Relaxed structures: P-3m1 CaI2(0001) on P-3m1 AgScSe2(10-10)

3 cells of CaI2(0001) on 2 of AgScSe2(10-10), with [01-10] along [1-21-3]; the film is strained by +0.3% and −1.8% in the plane and +0.7% along its normal. The learned potential PET-MAD placed the film on the substrate, for up to three pairs of terminations. DFT then relaxed up to 6 Å on each side of the interface, with the rest of the substrate held and the rest of the film rigid, and the same atoms of each slab alone.

The interface (14 Ag, 9 Ca, 18 I, 14 Sc and 28 Se atoms), relaxed in r2SCAN+rVV10:
83
Lattice="3.8851 6.591 0 -3.8851 6.591 0 0 0 57.6" pbc="T T F"
Se -1.942 8.192 7.272
Se 1.943 8.192 7.272
Sc -0.001 2.927 8.455
Ag -0.004 6.527 8.512
Sc -0.001 9.518 8.455
Ag -0.004 13.118 8.512
Se -1.944 4.685 9.366
Se 1.941 4.685 9.366
Se 0 1.694 10.751
Se 0 8.285 10.751
Ag -1.945 6.482 11.69
Ag 1.94 6.482 11.69
Sc -1.943 9.883 11.751
Sc 1.942 9.883 11.751
Se 0 4.833 12.863
Se 0 11.424 12.863
Se -1.942 8.349 13.985
Se 1.942 8.349 13.985
Ag 0 0 15.106
Sc 0 3.295 15.106
Ag 0 6.591 15.106
Sc 0 9.886 15.106
Se -1.942 4.833 16.228
Se 1.942 4.833 16.228
Se 0 1.758 17.349
Se 0 8.349 17.349
Sc -1.942 3.295 18.471
Sc 1.943 3.295 18.471
Ag -1.942 6.591 18.471
Ag 1.942 6.591 18.471
Se 0 4.833 19.592
Se 0 11.424 19.592
Se -1.942 8.349 20.714
Se 1.942 8.349 20.714
Ag 0 0 21.835
Sc 0 3.295 21.835
Ag 0 6.591 21.835
Sc 0 9.886 21.835
Se -1.942 4.833 22.957
Se 1.942 4.833 22.957
Se 0 1.758 24.078
Se 0 8.349 24.078
Sc -1.94 3.311 25.168
Sc 1.941 3.311 25.169
Ag -1.937 6.718 25.331
Ag 1.935 6.713 25.316
Se 0 4.901 26.178
Se 0 11.502 26.17
Se -1.939 8.493 27.572
Se 1.943 8.492 27.571
Sc 0.003 10.257 28.447
Ag 0.002 0.118 28.505
Sc 0.001 3.659 28.47
Ag 0.006 6.712 28.502
Se -1.936 5.017 29.59
Se 1.941 5.011 29.589
I 0.017 2.67 32.631
I 0.013 7.126 32.645
I -0.009 11.483 32.797
Ca -1.287 4.9 34.44
Ca 2.568 7.104 34.488
Ca -1.308 9.276 34.5
I 1.244 4.896 36.257
I -2.608 7.084 36.261
I 1.29 9.299 36.263
I -0.054 2.693 39.693
I -0.054 7.087 39.693
I -0.054 11.481 39.693
Ca -1.361 4.892 41.489
Ca 2.524 7.089 41.489
Ca -1.361 9.286 41.489
I 1.217 4.893 43.286
I -2.668 7.09 43.286
I 1.217 9.287 43.286
I -0.079 2.694 46.753
I -0.079 7.088 46.753
I -0.079 11.482 46.753
Ca -1.39 4.887 48.543
Ca 2.495 7.085 48.543
Ca -1.39 9.281 48.543
I 1.188 4.891 50.322
I -2.697 7.088 50.322
I 1.188 9.285 50.322

The strained slab of P-3m1 CaI2(0001) alone (9 Ca and 18 I atoms), relaxed in r2SCAN+rVV10:
27
Lattice="3.8851 6.591 0 -3.8851 6.591 0 0 0 30.72" pbc="T T F"
I 0.002 2.69 6.532
I 0.001 7.085 6.532
I -0.001 11.479 6.536
Ca -1.308 4.888 8.315
Ca 2.577 7.085 8.321
Ca -1.307 9.28 8.321
I 1.266 4.889 10.107
I -2.617 7.085 10.107
I 1.27 9.284 10.109
I -0.055 2.688 13.559
I -0.055 7.082 13.559
I -0.055 11.476 13.559
Ca -1.362 4.886 15.355
Ca 2.523 7.083 15.355
Ca -1.362 9.28 15.355
I 1.215 4.888 17.153
I -2.67 7.085 17.153
I 1.216 9.282 17.153
I -0.081 2.689 20.619
I -0.081 7.083 20.619
I -0.081 11.477 20.619
Ca -1.391 4.882 22.409
Ca 2.494 7.079 22.409
Ca -1.391 9.276 22.409
I 1.186 4.886 24.188
I -2.699 7.082 24.188
I 1.187 9.28 24.188
